Relaxed structures from a DFT study of interstitial O in amorphous In-Zn oxide (In:Zn = 1:1)

They can include metastable forms and reference structures, such as a clean host or a free molecule. Learned potentials proposed many of the starting structures, and made any amorphous part.

A periodic cell (In36O91Zn36), relaxed in r2SCAN:
163
Lattice="12.7732 0 0 0 12.7732 0 0 0 12.7732" pbc="T T T"
O 10.915 9.524 0.077
O 5.095 8.831 0.219
O 8.929 5.25 0.328
Zn 3.495 11.887 0.348
O 1.973 0.326 0.382
O 7.204 0.912 0.44
Zn 9.879 6.95 0.355
Zn 6.564 11.854 0.401
O 4.214 3.073 0.514
Zn 1.839 9.472 0.5
O 0.914 7.818 0.616
In 0.145 12.009 0.673
O 11.902 4.113 1.021
O 8.267 8.027 1.038
Zn 0.043 2.442 1.126
O 3.126 5.841 1.083
O 6.133 5.769 1.068
In 9.201 9.948 1.11
Zn 9.089 1.041 1.24
Zn 5.767 1.977 1.163
Zn 12.052 8.67 1.449
O 3.127 10.395 1.567
O 4.506 0.449 1.657
O 9.272 11.986 1.733
O 12.17 0.763 1.82
Zn 4.756 4.624 1.818
O 0.386 10.315 1.833
O 9.231 2.903 1.895
O 1.706 3.232 1.904
Zn 7.789 4.436 1.914
O 11.037 7.065 1.917
In 2.714 1.395 2.142
Zn 1.965 6.996 2.1
In 4.938 9.574 2.235
Zn 6.982 7.08 2.273
O 6.527 11.068 2.343
Zn 11.999 5.383 2.432
O 6.248 3.301 2.555
O 5.457 7.866 3.192
Zn 5.147 12.268 3.192
O 0.883 5.867 3.303
O 9.432 9.486 3.327
O 8.123 5.932 3.417
In 1.973 10.534 3.406
In 8.418 11.398 3.5
O 1.786 0.027 3.577
O 2.259 8.326 3.562
O 4.061 4.926 3.692
In 9.945 7.11 3.724
In 10.131 3.083 3.759
In 2.058 4.192 3.824
In 12.42 0.164 3.893
O 4.096 10.778 3.892
O 3.18 2.285 4.072
O 10.861 5.002 4.077
In 5.123 3.058 4.279
O 5.719 0.917 4.383
O 11.836 2.096 4.404
O 11.733 8.153 4.358
O 10.544 12.073 4.359
In 4.143 6.988 4.557
O 0.247 10.907 4.701
In 11.038 10.044 4.758
O 8.845 2.068 5.003
In 0.797 7.402 4.95
Zn 7.727 5.868 5.414
O 4.828 0.385 5.479
O 8.093 11.741 5.456
In 2.605 0.86 5.585
Zn 9.603 0.413 5.687
O 1.326 3.711 5.682
O 2.504 6.391 5.714
O 5.854 6.404 5.759
O 9.482 6.724 5.787
Zn 4.245 10.559 5.77
Zn 10.886 5.347 6.105
O 4.135 8.604 6.118
Zn 7.606 2.867 6.194
O 5.522 3.219 6.25
Zn 6.449 12.377 6.231
In 12.477 2.643 6.346
O 0.599 0.781 6.484
O 2.712 11.602 6.456
O 12.563 6.252 6.645
O 5.974 10.47 6.642
Zn 0.874 10.902 6.552
O 0.96 8.879 6.724
O 10.104 9.777 6.681
Zn 5.896 8.127 6.811
Zn 8.099 10.233 6.832
O 7.693 4.634 6.971
O 10.89 3.678 7.126
O 7.091 1.188 7.19
In 1.6 5.156 7.181
Zn 9.545 7.906 7.295
In 5.402 5.039 7.351
O 10.219 0.151 7.5
O 3.305 1.535 7.496
O 7.648 8.348 7.605
In 2.837 8.506 7.681
Zn 10.76 11.084 8.017
In 5.316 1.824 8.101
In 12.615 7.792 8.141
O 3.395 4.621 8.188
O 12.716 11.217 8.234
Zn 3.045 12.298 8.276
Zn 0.159 0.462 8.407
O 0.836 3.501 8.472
O 5.141 6.916 8.525
O 7.778 11.296 8.476
In 8.471 0.528 8.561
O 1.786 6.907 8.624
Zn 5.786 10.763 8.556
O 4.9 12.454 8.716
Zn 2.644 2.805 8.774
O 10.692 7.497 8.813
Zn 10.52 2.965 8.874
Zn 7.798 4.168 8.907
O 5.838 3.753 9.011
O 3.001 10.028 9.089
O 8.723 2.503 9.366
In 7.062 7.568 9.525
O 11.796 1.568 9.596
O 1.71 12.77 9.635
In 3.469 6.107 9.727
O 8.279 5.756 9.886
O 10.369 10.79 9.931
O 6.006 9.533 10.007
Zn 10.181 6.015 10.138
O 0.122 8.775 10.142
In 1.043 10.761 10.073
O 6.176 1.462 10.261
O 3.486 2.031 10.426
In 0.079 3.6 10.41
In 8.207 10.629 10.401
Zn 4.816 0.193 10.597
O 10.862 4.181 10.566
O 8.73 12.743 10.607
O 8.635 8.577 10.671
In 10.813 0.149 10.847
In 10.773 8.896 10.78
In 4.136 9.63 11.035
In 5.144 3.24 11.07
O 1.286 5.226 11.13
O 3.134 7.663 11.179
Zn 1.949 1.055 11.277
In 7.936 1.795 11.364
O 4.064 4.993 11.36
O 6.33 6.973 11.394
In 0.746 7.175 11.419
O 12.478 11.925 11.479
O 11.205 6.948 11.58
O 2.293 10.505 11.747
Zn 7.409 5.44 11.861
O 4.949 11.61 11.9
O 0.963 2.615 12.011
O 7.008 3.555 11.99
O 9.985 1.673 12.256
Zn 7.043 8.586 12.333
O 7.717 10.489 12.439
In 4.596 6.763 12.611
In 10.237 3.716 12.698
In 2.419 4.147 12.702

A periodic cell (In36O91Zn36), relaxed in HSE06:
163
Lattice="12.7732 0 0 0 12.7732 0 0 0 12.7732" pbc="T T T"
O 10.886 9.502 0.075
O 5.074 8.82 0.231
O 8.947 5.251 0.332
O 1.974 0.343 0.385
O 7.175 0.921 0.417
O 4.263 3.122 0.438
Zn 9.877 6.965 0.362
Zn 6.569 11.847 0.399
Zn 3.496 11.906 0.369
Zn 1.837 9.492 0.515
O 0.923 7.833 0.602
In 0.17 12.023 0.66
O 11.872 4.078 1.041
O 8.253 8.05 1.034
Zn 0.081 2.456 1.112
O 6.145 5.775 1.068
O 3.146 5.854 1.059
In 9.193 9.954 1.103
Zn 9.038 1.047 1.235
Zn 5.737 1.978 1.163
Zn 12.051 8.667 1.421
O 3.126 10.412 1.581
O 4.462 0.484 1.687
O 9.207 11.983 1.739
O 12.211 0.762 1.813
Zn 4.767 4.632 1.81
O 0.379 10.336 1.816
O 9.211 2.901 1.914
O 1.75 3.228 1.909
Zn 7.781 4.44 1.923
O 11.032 7.067 1.931
Zn 1.959 6.986 2.086
In 2.662 1.366 2.2
In 4.912 9.558 2.242
Zn 6.976 7.091 2.276
O 6.489 11.052 2.34
Zn 11.986 5.374 2.426
O 6.227 3.294 2.562
O 5.424 7.857 3.198
Zn 5.114 12.249 3.185
O 0.877 5.856 3.277
O 9.423 9.49 3.318
O 8.125 5.953 3.423
In 1.95 10.523 3.406
O 2.203 8.345 3.545
In 8.389 11.363 3.498
O 1.763 0.007 3.605
O 4.061 4.904 3.683
In 9.955 7.083 3.736
In 10.127 3.063 3.759
In 2.062 4.21 3.838
In 12.394 0.137 3.864
O 4.068 10.755 3.9
O 3.148 2.273 4.111
O 10.853 4.974 4.079
In 5.096 3.033 4.27
O 10.531 12.051 4.34
O 5.671 0.895 4.386
O 11.813 2.052 4.404
O 11.714 8.144 4.384
In 4.159 6.957 4.577
O 0.22 10.902 4.696
In 11.016 10.033 4.755
In 0.788 7.397 4.928
O 8.852 2.067 5.009
Zn 7.737 5.873 5.427
O 8.067 11.722 5.439
O 4.826 0.366 5.468
In 2.613 0.845 5.618
O 2.479 6.338 5.62
Zn 9.587 0.389 5.668
O 1.29 3.733 5.674
O 5.853 6.393 5.764
O 9.498 6.711 5.793
Zn 4.241 10.53 5.77
Zn 10.909 5.338 6.109
Zn 7.594 2.844 6.192
O 5.535 3.204 6.221
O 4.108 8.57 6.159
Zn 6.436 12.36 6.248
In 12.475 2.63 6.311
O 0.626 0.808 6.52
Zn 0.854 10.918 6.547
O 2.707 11.589 6.474
O 12.587 6.257 6.644
O 0.935 8.883 6.72
O 10.1 9.784 6.675
O 5.955 10.46 6.666
Zn 8.086 10.227 6.843
Zn 5.877 8.092 6.859
O 7.689 4.619 6.968
O 10.933 3.669 7.134
O 7.083 1.169 7.203
In 1.615 5.165 7.164
In 5.434 5.006 7.336
Zn 9.553 7.914 7.291
O 10.197 0.14 7.486
O 3.329 1.541 7.506
O 7.653 8.345 7.611
In 2.787 8.593 7.691
Zn 10.766 11.09 8.019
In 5.327 1.807 8.122
O 3.42 4.659 8.147
In 12.629 7.775 8.138
O 12.723 11.23 8.246
Zn 3.051 12.288 8.297
Zn 0.184 0.473 8.432
O 0.874 3.552 8.516
O 5.229 6.872 8.531
O 7.78 11.295 8.493
In 8.477 0.526 8.557
O 1.826 6.932 8.591
Zn 5.797 10.762 8.583
O 4.904 12.451 8.732
Zn 2.675 2.838 8.765
O 10.718 7.492 8.801
Zn 10.545 2.953 8.883
Zn 7.803 4.166 8.913
O 5.839 3.73 8.994
O 2.983 10.063 9.107
O 8.738 2.495 9.35
In 7.091 7.569 9.537
O 11.804 1.561 9.61
In 3.529 6.147 9.677
O 1.72 12.769 9.662
O 8.297 5.76 9.881
O 10.383 10.78 9.934
O 5.98 9.515 10.022
Zn 10.198 6.015 10.142
O 0.135 8.771 10.134
In 1.031 10.775 10.088
O 6.185 1.465 10.26
O 3.512 2.044 10.419
In 0.1 3.652 10.427
In 8.247 10.635 10.399
Zn 4.825 0.205 10.606
O 10.882 4.177 10.578
O 8.755 12.751 10.595
O 8.649 8.592 10.652
In 10.783 8.891 10.772
In 10.818 0.171 10.854
In 5.158 3.261 11.061
O 3.161 7.67 11.146
In 4.13 9.638 11.051
O 1.269 5.254 11.185
Zn 1.974 1.091 11.278
In 7.935 1.794 11.347
O 4.068 5.017 11.307
O 6.352 6.983 11.4
In 0.77 7.199 11.414
O 12.449 11.916 11.492
O 11.211 6.964 11.576
O 2.284 10.5 11.746
O 7.036 3.566 11.933
Zn 7.436 5.449 11.858
O 4.935 11.62 11.914
O 0.992 2.65 12.003
O 9.963 1.68 12.259
Zn 7.026 8.609 12.33
O 7.727 10.5 12.42
In 4.612 6.757 12.585
In 10.227 3.709 12.705
In 2.454 4.162 12.687

A periodic cell (In36O91Zn36, charge -1, net moment 1 μB), relaxed in r2SCAN:
163
Lattice="12.7732 0 0 0 12.7732 0 0 0 12.7732" pbc="T T T"
O 4.031 2.669 0.21
O 8.946 5.261 0.156
O 5.099 8.764 0.192
O 10.869 9.525 0.15
O 7.084 0.912 0.346
O 2.007 0.305 0.351
Zn 9.862 6.956 0.402
Zn 3.512 11.86 0.402
Zn 1.832 9.435 0.497
Zn 6.586 11.815 0.502
O 0.949 7.76 0.628
In 0.181 11.992 0.655
Zn 5.582 1.865 1.112
O 8.269 8.031 1.08
Zn 8.923 1.075 1.222
Zn 0.046 2.436 1.16
O 6.146 5.694 1.192
O 3.201 5.777 1.153
In 9.173 9.973 1.23
Zn 7.428 4.142 1.354
Zn 12.066 8.637 1.438
O 11.589 3.878 1.511
O 3.107 10.352 1.575
O 9.196 12.05 1.696
O 4.486 0.339 1.841
O 12.204 0.73 1.806
O 8.958 2.928 1.822
O 0.394 10.293 1.819
O 1.707 3.262 1.9
O 11.031 7.061 1.958
In 2.714 1.403 2.102
Zn 1.998 6.949 2.147
In 4.914 9.529 2.203
Zn 4.786 4.929 2.33
Zn 7.017 7.072 2.333
O 6.465 10.991 2.346
O 5.886 3.252 2.497
Zn 11.997 5.44 2.559
O 5.363 7.796 3.129
O 0.884 5.899 3.395
O 9.351 9.665 3.384
In 1.946 10.532 3.41
Zn 5.229 12.198 3.412
In 10.158 3.177 3.536
In 8.342 11.699 3.527
O 1.787 0.037 3.56
O 8.134 6.192 3.59
O 2.225 8.33 3.624
O 6.836 0.584 3.742
In 2.077 4.159 3.838
In 9.946 7.177 3.813
In 12.44 0.23 3.88
O 3.833 5.233 3.918
O 4.065 10.687 3.911
O 3.226 2.316 4.023
In 5.361 2.269 4.25
O 10.812 5.055 4.162
O 11.852 2.194 4.323
O 11.694 8.268 4.344
O 10.568 12.207 4.333
In 4.049 7.188 4.659
O 0.223 10.948 4.704
In 10.96 10.164 4.76
O 8.955 2.178 4.967
In 0.709 7.464 5.002
O 4.739 0.338 5.124
In 2.625 0.819 5.525
Zn 7.712 5.998 5.469
O 8.27 11.807 5.569
Zn 9.691 0.525 5.711
O 1.293 3.834 5.7
O 5.801 6.457 5.779
Zn 4.241 10.667 5.82
O 9.501 6.785 5.914
Zn 6.497 12.573 5.902
O 2.451 6.757 6.048
Zn 7.672 2.93 6.134
O 5.605 3.13 6.091
Zn 10.805 5.348 6.178
O 4.215 8.741 6.227
In 12.444 2.713 6.286
O 0.604 0.867 6.47
O 6.019 10.727 6.541
O 2.658 11.616 6.498
Zn 0.817 10.941 6.566
O 12.483 6.316 6.683
O 10.126 9.831 6.721
O 0.84 8.946 6.784
Zn 8.076 10.31 6.822
O 7.648 4.676 6.941
Zn 5.886 8.076 6.903
O 7.111 1.219 7.143
O 10.855 3.673 7.169
In 5.366 4.961 7.21
In 1.516 5.252 7.225
O 3.361 1.541 7.406
Zn 9.541 8 7.365
O 10.271 0.225 7.541
In 2.737 8.442 7.625
O 7.624 8.445 7.624
In 5.338 1.799 8.097
O 3.387 4.686 8.085
Zn 10.756 11.122 8.058
In 12.555 7.84 8.209
O 12.701 11.29 8.263
Zn 3.031 12.364 8.284
Zn 0.166 0.515 8.407
O 0.783 3.562 8.441
In 8.47 0.523 8.523
O 5.212 6.855 8.544
Zn 5.806 10.763 8.451
O 7.78 11.304 8.528
Zn 2.606 2.862 8.582
O 4.887 12.448 8.746
Zn 7.769 4.177 8.833
O 1.689 6.891 8.794
Zn 10.523 2.958 8.922
O 10.651 7.552 8.899
O 5.808 3.735 8.951
O 2.949 9.941 9.088
O 8.689 2.525 9.361
In 7.056 7.608 9.535
O 11.811 1.59 9.638
O 1.723 0.025 9.656
In 3.546 6.091 9.699
O 8.315 5.767 9.791
O 5.96 9.556 9.952
O 10.355 10.798 9.972
In 1.062 10.782 10.069
Zn 10.215 6.022 10.191
O 0.104 8.817 10.2
O 6.117 1.468 10.264
O 3.272 2.292 10.289
In 0.129 3.568 10.416
In 8.214 10.645 10.441
O 8.719 0.008 10.591
O 10.902 4.181 10.614
Zn 5.12 12.706 10.618
O 8.609 8.583 10.705
In 10.809 0.16 10.875
In 10.771 8.911 10.86
In 5.042 3.172 11.048
In 4.111 9.564 11.011
O 3.152 7.599 11.194
Zn 2.043 1.137 11.288
In 7.917 1.826 11.338
O 1.265 5.179 11.255
O 4.11 5.002 11.373
O 6.372 6.938 11.413
In 0.858 7.184 11.368
O 12.456 11.893 11.48
Zn 7.513 5.408 11.614
O 11.217 6.957 11.625
O 2.303 10.474 11.751
O 6.953 3.577 12.041
O 4.977 11.509 11.994
O 0.87 2.597 12.09
O 9.943 1.691 12.26
Zn 7.074 8.567 12.364
O 7.732 10.482 12.473
In 4.654 6.685 12.649
In 10.266 3.714 12.716
In 2.478 4.108 12.719

A periodic cell (In36O91Zn36, charge -1, net moment 1 μB), relaxed in HSE06:
163
Lattice="12.7732 0 0 0 12.7732 0 0 0 12.7732" pbc="T T T"
O 4.071 2.736 0.137
O 10.888 9.622 0.139
O 8.902 5.223 0.227
O 5.088 8.786 0.197
O 1.978 0.292 0.354
O 7.081 0.933 0.38
Zn 9.783 6.947 0.446
Zn 6.542 11.836 0.444
Zn 3.505 11.874 0.405
Zn 1.841 9.462 0.527
O 0.98 7.769 0.575
In 0.168 11.96 0.642
Zn 5.55 1.9 1.103
Zn 0.063 2.434 1.115
O 3.217 5.807 1.123
O 8.24 8.08 1.077
Zn 8.928 1.074 1.236
O 6.144 5.725 1.19
In 9.181 9.996 1.204
Zn 12.061 8.605 1.329
O 11.663 3.918 1.372
Zn 7.441 4.149 1.375
O 3.12 10.374 1.586
O 4.419 0.399 1.81
O 12.242 0.716 1.785
O 0.402 10.281 1.809
O 9.145 12.052 1.763
O 8.991 2.916 1.88
O 1.734 3.243 1.898
O 11.019 7.076 1.971
In 2.625 1.355 2.145
Zn 1.972 6.936 2.132
In 4.907 9.522 2.222
Zn 4.777 4.96 2.31
Zn 7.013 7.095 2.346
O 6.428 11.002 2.331
O 5.869 3.279 2.496
Zn 11.976 5.423 2.516
O 5.339 7.795 3.146
Zn 5.082 12.195 3.337
O 0.866 5.873 3.375
O 9.351 9.656 3.364
In 1.931 10.485 3.422
In 8.232 11.56 3.511
O 1.764 0.013 3.593
In 10.138 3.153 3.6
O 8.142 6.226 3.601
O 2.193 8.292 3.626
O 6.738 0.728 3.794
In 2.05 4.155 3.844
In 9.971 7.14 3.835
In 12.42 0.194 3.852
O 3.808 5.214 3.905
O 4.01 10.627 3.93
O 3.167 2.296 4.053
O 10.824 5.029 4.151
O 11.887 2.179 4.257
In 5.275 2.357 4.251
O 11.674 8.231 4.426
O 10.59 12.173 4.364
In 4.038 7.16 4.673
O 0.222 10.904 4.695
In 10.95 10.14 4.755
O 9.019 2.192 5.045
In 0.706 7.426 5.01
O 4.802 0.367 5.082
In 2.622 0.804 5.545
Zn 7.723 5.994 5.481
O 8.191 11.783 5.509
Zn 9.645 0.468 5.697
O 1.272 3.844 5.708
O 5.796 6.436 5.769
Zn 4.245 10.62 5.819
O 9.522 6.75 5.931
Zn 6.45 12.545 5.971
Zn 7.66 2.896 6.142
O 5.611 3.133 6.084
O 2.439 6.731 6.053
In 12.436 2.685 6.209
Zn 10.842 5.341 6.194
O 4.203 8.698 6.25
O 0.611 0.881 6.481
O 2.662 11.616 6.476
O 5.992 10.703 6.597
Zn 0.817 10.917 6.557
O 12.524 6.289 6.721
O 10.097 9.843 6.704
O 0.836 8.919 6.807
Zn 8.056 10.315 6.841
O 7.649 4.656 6.941
Zn 5.893 8.053 6.903
O 7.097 1.204 7.167
O 10.956 3.673 7.19
In 5.402 4.938 7.195
In 1.547 5.218 7.253
O 3.378 1.547 7.385
Zn 9.552 8.008 7.352
O 10.221 0.201 7.541
In 2.721 8.449 7.629
O 7.632 8.434 7.622
In 5.34 1.783 8.124
O 3.428 4.669 8.082
Zn 10.743 11.119 8.06
In 12.574 7.803 8.227
O 12.697 11.279 8.251
Zn 3.03 12.345 8.267
Zn 0.159 0.508 8.404
O 5.292 6.822 8.528
Zn 5.815 10.808 8.519
O 7.788 11.32 8.547
In 8.458 0.544 8.551
Zn 2.663 2.819 8.645
O 0.893 3.595 8.565
Zn 7.778 4.168 8.837
O 1.745 6.889 8.829
O 4.869 12.464 8.75
Zn 10.554 2.94 8.923
O 5.812 3.723 8.946
O 10.671 7.55 8.888
O 2.922 9.946 9.079
O 8.718 2.53 9.368
In 7.078 7.623 9.539
O 1.712 0.002 9.64
O 11.82 1.583 9.643
In 3.661 6.098 9.644
O 8.296 5.766 9.799
O 5.941 9.533 9.961
O 10.378 10.775 9.978
In 1.046 10.771 10.053
O 3.497 2.007 10.248
Zn 10.184 6.041 10.2
O 0.118 8.777 10.214
O 6.192 1.465 10.256
In 8.253 10.672 10.442
In 0.125 3.665 10.466
O 8.771 0.015 10.599
Zn 4.822 0.192 10.615
O 10.9 4.192 10.623
O 8.59 8.62 10.691
In 10.831 0.181 10.871
In 10.765 8.899 10.873
In 5.102 3.196 11.035
In 4.129 9.63 11.011
O 3.254 7.612 11.139
Zn 2.005 1.111 11.269
O 4.1 4.998 11.322
In 1.108 7.254 11.301
In 7.925 1.807 11.357
O 1.229 5.227 11.369
O 6.381 6.947 11.411
O 12.468 11.918 11.47
Zn 7.522 5.417 11.628
O 11.019 6.99 11.674
O 2.281 10.431 11.726
O 4.922 11.615 11.923
O 0.947 2.613 12.039
O 6.981 3.575 12.038
O 9.939 1.703 12.276
Zn 7.06 8.61 12.345
O 7.737 10.523 12.459
In 4.683 6.697 12.631
In 10.246 3.725 12.709
In 2.501 4.129 12.739

A periodic cell (In36O91Zn36, charge -2), relaxed in r2SCAN:
163
Lattice="12.7732 0 0 0 12.7732 0 0 0 12.7732" pbc="T T T"
O 4.067 2.709 0.204
O 8.927 5.261 0.194
O 5.098 8.785 0.165
O 10.845 9.55 0.164
O 1.988 0.287 0.369
O 7.094 0.909 0.363
Zn 9.845 6.962 0.412
Zn 6.521 11.82 0.425
Zn 3.509 11.852 0.398
Zn 1.835 9.432 0.51
O 0.947 7.758 0.626
In 0.159 11.973 0.668
Zn 5.588 1.872 1.121
O 8.248 8.036 1.063
Zn 8.93 1.059 1.234
Zn 0.054 2.435 1.161
O 6.136 5.684 1.185
O 3.207 5.791 1.151
In 9.127 9.988 1.238
Zn 7.428 4.132 1.37
Zn 12.054 8.643 1.425
O 11.616 3.899 1.471
O 3.118 10.345 1.572
O 9.255 12.05 1.727
O 4.474 0.341 1.803
O 12.206 0.732 1.801
O 8.976 2.92 1.836
O 0.401 10.28 1.826
O 1.714 3.259 1.899
O 11.025 7.072 1.962
In 2.705 1.391 2.115
Zn 1.991 6.941 2.155
In 4.942 9.539 2.202
O 6.522 10.934 2.249
Zn 7.01 7.069 2.321
Zn 4.798 4.92 2.353
O 5.902 3.247 2.519
Zn 11.988 5.448 2.555
O 5.343 7.776 3.099
O 0.88 5.881 3.4
O 9.358 9.63 3.385
In 1.968 10.517 3.425
Zn 5.191 12.201 3.374
In 10.177 3.176 3.549
In 8.262 11.721 3.5
O 1.796 0.031 3.566
O 8.132 6.208 3.585
O 2.213 8.308 3.635
O 6.828 0.545 3.794
In 9.933 7.222 3.81
In 12.459 0.23 3.883
In 2.08 4.148 3.852
O 3.813 5.258 3.911
O 4.071 10.644 3.914
O 3.242 2.321 4.01
O 11.941 2.239 4.245
O 10.814 5.066 4.157
In 5.396 2.179 4.254
O 11.696 8.267 4.371
O 10.603 12.225 4.354
In 4.039 7.209 4.659
O 0.233 10.928 4.695
In 10.948 10.176 4.754
In 0.707 7.444 5.016
O 9.085 2.24 5.066
O 4.689 0.344 5.216
In 2.634 0.836 5.54
Zn 7.711 6.009 5.465
O 8.306 11.758 5.554
Zn 9.673 0.502 5.718
O 1.311 3.823 5.726
O 5.8 6.479 5.774
Zn 4.25 10.718 5.822
Zn 6.511 12.557 5.826
O 9.504 6.785 5.91
Zn 7.688 2.933 6.122
O 5.615 3.134 6.072
O 2.456 6.741 6.076
In 12.43 2.71 6.234
Zn 10.813 5.357 6.167
O 4.197 8.76 6.219
O 0.577 0.866 6.452
O 6.031 10.7 6.549
O 2.628 11.608 6.501
Zn 0.799 10.924 6.559
O 12.5 6.297 6.699
O 10.145 9.817 6.727
O 0.834 8.931 6.797
Zn 8.074 10.301 6.822
O 7.646 4.687 6.939
Zn 5.885 8.124 6.879
O 7.127 1.207 7.104
O 10.933 3.712 7.206
In 5.373 4.963 7.191
In 1.53 5.225 7.263
O 3.319 1.577 7.43
Zn 9.549 7.998 7.362
O 10.264 0.224 7.565
In 2.735 8.442 7.623
O 7.632 8.433 7.616
In 5.338 1.788 8.022
O 3.406 4.666 8.119
Zn 10.739 11.119 8.061
In 12.553 7.825 8.218
O 12.688 11.284 8.257
Zn 3.006 12.387 8.26
Zn 0.135 0.514 8.386
In 8.447 0.536 8.527
O 0.855 3.567 8.539
O 5.223 6.864 8.523
Zn 5.808 10.816 8.467
O 7.788 11.307 8.521
Zn 2.646 2.836 8.702
O 4.86 12.47 8.716
Zn 7.767 4.17 8.828
O 1.693 6.883 8.825
Zn 10.531 2.947 8.917
O 5.809 3.727 8.932
O 10.649 7.537 8.902
O 2.932 9.929 9.096
O 8.704 2.531 9.356
In 7.053 7.61 9.523
O 1.691 0.018 9.643
O 11.816 1.594 9.648
In 3.59 6.114 9.685
O 8.303 5.761 9.795
O 5.96 9.553 9.935
O 10.36 10.78 9.976
In 1.051 10.772 10.059
O 6.178 1.463 10.232
Zn 10.198 6.025 10.199
O 0.096 8.806 10.209
O 3.456 2.016 10.303
In 8.21 10.649 10.427
In 0.097 3.594 10.461
O 8.746 0.003 10.584
Zn 4.814 0.183 10.586
O 10.873 4.181 10.633
O 8.595 8.58 10.701
In 10.816 0.157 10.871
In 10.76 8.906 10.88
In 5.098 3.18 11.039
In 4.12 9.609 11.002
O 3.172 7.603 11.189
Zn 1.991 1.085 11.296
In 7.924 1.801 11.344
O 4.089 4.978 11.345
O 1.225 5.182 11.337
O 6.357 6.927 11.401
In 0.921 7.202 11.356
O 12.464 11.901 11.482
Zn 7.52 5.417 11.626
O 11.169 6.961 11.641
O 2.281 10.459 11.747
O 4.919 11.608 11.895
O 6.985 3.575 12.046
O 0.912 2.582 12.075
O 9.948 1.685 12.269
Zn 7.065 8.581 12.34
O 7.723 10.501 12.443
In 4.654 6.691 12.648
In 10.241 3.711 12.734
In 2.49 4.115 12.748

A periodic cell (In36O91Zn36, charge -2), relaxed in HSE06:
163
Lattice="12.7732 0 0 0 12.7732 0 0 0 12.7732" pbc="T T T"
O 4.097 2.752 0.153
O 8.891 5.221 0.235
O 5.08 8.78 0.177
O 10.852 9.594 0.155
O 1.99 0.297 0.37
O 7.085 0.923 0.356
Zn 6.533 11.825 0.422
Zn 3.521 11.881 0.425
Zn 9.771 6.952 0.456
Zn 1.834 9.463 0.536
O 0.976 7.767 0.584
In 0.176 11.975 0.657
Zn 5.566 1.886 1.109
Zn 0.071 2.451 1.131
O 3.218 5.803 1.114
O 8.22 8.075 1.075
Zn 8.915 1.07 1.236
O 6.135 5.698 1.202
In 9.147 10.001 1.236
Zn 12.055 8.614 1.341
O 11.66 3.93 1.379
Zn 7.437 4.134 1.382
O 3.119 10.373 1.586
O 9.206 12.055 1.745
O 4.439 0.388 1.829
O 12.244 0.734 1.785
O 0.401 10.287 1.81
O 9 2.916 1.876
O 1.742 3.249 1.896
O 11.011 7.082 1.977
Zn 1.981 6.922 2.142
In 2.655 1.368 2.162
In 4.919 9.533 2.205
O 6.469 10.943 2.248
Zn 4.793 4.915 2.345
Zn 6.997 7.092 2.342
O 5.892 3.242 2.525
Zn 11.967 5.436 2.533
O 5.329 7.799 3.128
O 0.863 5.871 3.386
O 9.349 9.66 3.375
In 1.949 10.5 3.43
Zn 5.15 12.192 3.374
In 8.207 11.689 3.492
O 1.77 0.02 3.59
In 10.151 3.153 3.596
O 8.137 6.247 3.602
O 2.188 8.3 3.627
O 6.799 0.529 3.81
In 9.952 7.192 3.833
In 12.445 0.215 3.854
In 2.071 4.151 3.851
O 3.776 5.282 3.88
O 4.037 10.625 3.922
O 3.208 2.317 4.035
In 5.363 2.156 4.237
O 11.927 2.216 4.235
O 10.808 5.039 4.152
O 11.672 8.252 4.424
O 10.627 12.212 4.363
In 4.027 7.207 4.668
In 10.93 10.169 4.75
O 0.227 10.901 4.691
In 0.697 7.436 5.01
O 9.084 2.215 5.091
O 4.66 0.333 5.199
Zn 7.715 6.01 5.478
O 8.297 11.739 5.53
In 2.63 0.819 5.564
Zn 9.666 0.462 5.716
O 1.288 3.849 5.717
O 5.783 6.447 5.761
Zn 4.25 10.701 5.824
Zn 6.502 12.56 5.822
O 9.517 6.76 5.928
O 5.623 3.106 6.035
Zn 7.667 2.897 6.124
O 2.437 6.756 6.062
In 12.437 2.702 6.199
Zn 10.837 5.349 6.181
O 4.201 8.74 6.248
O 0.599 0.893 6.479
O 2.621 11.596 6.511
O 6.021 10.724 6.561
Zn 0.791 10.911 6.558
O 12.521 6.292 6.717
O 10.135 9.827 6.721
O 0.817 8.918 6.816
Zn 8.058 10.306 6.829
O 7.636 4.66 6.926
Zn 5.883 8.067 6.896
O 7.11 1.186 7.127
O 10.975 3.694 7.202
In 5.393 4.916 7.153
In 1.548 5.231 7.256
O 3.336 1.572 7.433
Zn 9.557 8.01 7.355
O 10.245 0.209 7.571
O 7.631 8.431 7.612
In 2.713 8.47 7.617
In 5.336 1.757 8.046
O 3.432 4.681 8.072
Zn 10.739 11.113 8.072
In 12.569 7.798 8.236
O 12.691 11.282 8.264
Zn 3.01 12.361 8.271
Zn 0.151 0.511 8.402
In 8.449 0.538 8.533
O 5.302 6.818 8.515
Zn 5.824 10.822 8.483
O 7.796 11.311 8.546
O 0.9 3.626 8.59
Zn 2.668 2.846 8.692
O 4.856 12.462 8.737
Zn 7.757 4.161 8.822
O 1.745 6.895 8.832
Zn 10.553 2.937 8.92
O 5.798 3.696 8.907
O 10.668 7.532 8.892
O 2.904 9.933 9.096
O 8.715 2.529 9.346
In 7.068 7.622 9.531
In 3.674 6.108 9.632
O 1.698 0.001 9.655
O 11.829 1.595 9.654
O 8.282 5.754 9.789
O 5.926 9.534 9.931
O 10.385 10.761 9.991
In 1.038 10.767 10.06
O 6.194 1.458 10.233
Zn 10.17 6.031 10.197
O 0.108 8.768 10.227
O 3.483 2.002 10.289
In 8.262 10.668 10.435
In 0.116 3.672 10.48
O 8.782 0.016 10.581
Zn 4.805 0.205 10.597
O 10.888 4.188 10.63
O 8.581 8.61 10.678
In 10.833 0.189 10.876
In 10.757 8.887 10.892
In 5.108 3.185 11.021
In 4.124 9.633 11.003
O 3.26 7.605 11.135
Zn 1.989 1.103 11.284
In 7.925 1.801 11.339
O 4.104 4.989 11.303
In 1.124 7.257 11.306
O 1.222 5.229 11.388
O 6.378 6.94 11.41
O 12.462 11.921 11.487
Zn 7.524 5.413 11.624
O 10.993 6.974 11.678
O 2.27 10.423 11.73
O 4.907 11.622 11.907
O 0.943 2.615 12.047
O 6.985 3.57 12.021
O 9.933 1.709 12.268
Zn 7.054 8.613 12.337
O 7.742 10.52 12.437
In 4.685 6.684 12.636
In 10.239 3.725 12.721
In 2.511 4.124 12.738
